Relaxed surfaces of Sc3Te2Se (R-3m)

Miller indices refer to the conventional cell with roughly a = 4.0 Å, c = 29.6 Å. A slab's termination, or an adsorbate's site, needn't be the most stable one. Unless it was free, the lattice is the bulk crystal's, which may come from another functional.

A (01-15) slab (24 Sc, 8 Se and 16 Te atoms, net moment 4.4 μB), relaxed in r2SCAN:
48
Lattice="7.9659 0 0 1.9915 11.7761 0 0 0 26.9415" pbc="T T F"
Sc 1.989 11.464 8.09
Te 1.995 8.711 8.211
Te 5.97 8.957 8.365
Se 5.994 4.917 8.824
Se 1.973 5.014 8.896
Sc 7.859 6.777 8.938
Sc 4.09 6.755 8.953
Te 2.1 1.163 9.114
Te 5.864 1.15 9.13
Sc 7.974 3.231 9.529
Sc 3.975 3.329 9.53
Sc 3.923 10.085 10.217
Sc 8.023 10.072 10.228
Sc 5.955 5.23 11.619
Te 3.982 7.441 11.645
Te 7.966 7.417 11.638
Sc 2.011 5.212 11.69
Sc 1.999 1.554 12.094
Sc 5.967 1.552 12.096
Se 3.988 3.419 12.147
Se 7.961 3.425 12.135
Te 1.992 11.106 12.231
Te 5.973 11.076 12.186
Sc 1.979 8.412 13.466
Sc 5.987 8.404 13.476
Te 5.974 5.71 14.711
Se 1.987 1.622 14.794
Se 5.979 1.615 14.806
Sc 3.975 3.486 14.848
Sc 7.974 3.488 14.846
Te 1.993 5.741 14.756
Te 3.984 9.375 15.296
Te 7.965 9.399 15.304
Sc 2.011 11.587 15.322
Sc 5.955 11.605 15.252
Sc 4.043 6.731 16.724
Sc 7.909 6.744 16.714
Sc 1.999 1.712 17.411
Sc 5.966 1.809 17.413
Te 3.875 3.878 17.827
Te 8.076 3.89 17.812
Se 4.001 0.027 18.045
Sc 8.073 10.039 18.003
Sc 3.876 10.061 17.988
Se 7.946 0.124 18.117
Te 1.995 7.859 18.577
Te 5.97 8.105 18.73
Sc 5.977 5.352 18.851

A (01-18) slab (15 Sc, 5 Se and 10 Te atoms, net moment 2.3 μB), relaxed in r2SCAN:
30
Lattice="3.9829 0 0 0 13.7925 0 0 0 26.1872" pbc="T T F"
Te 0 2.932 7.343
Se 0 6.857 7.843
Sc 1.991 4.957 8.047
Sc 0 0.07 8.13
Te 0 10.909 8.092
Sc 1.991 8.654 8.271
Te 1.991 0.666 10.058
Sc 0 2.866 10.309
Sc 1.991 11.551 10.27
Se 1.991 4.663 10.632
Sc 0 6.506 10.64
Te 1.991 8.667 11.061
Te 0 12.045 12.471
Sc 1.991 0.412 12.962
Se 0 2.286 13.094
Sc 0 9.182 13.094
Sc 1.991 4.16 13.225
Te 0 6.319 13.716
Te 1.991 9.697 15.126
Sc 0 11.858 15.547
Se 1.991 13.701 15.555
Sc 0 1.706 15.878
Sc 1.991 6.814 15.918
Te 1.991 3.906 16.13
Sc 1.991 9.711 17.916
Sc 0 4.502 18.057
Te 0 7.455 18.095
Sc 1.991 13.407 18.141
Se 0 11.507 18.344
Te 0 1.639 18.844
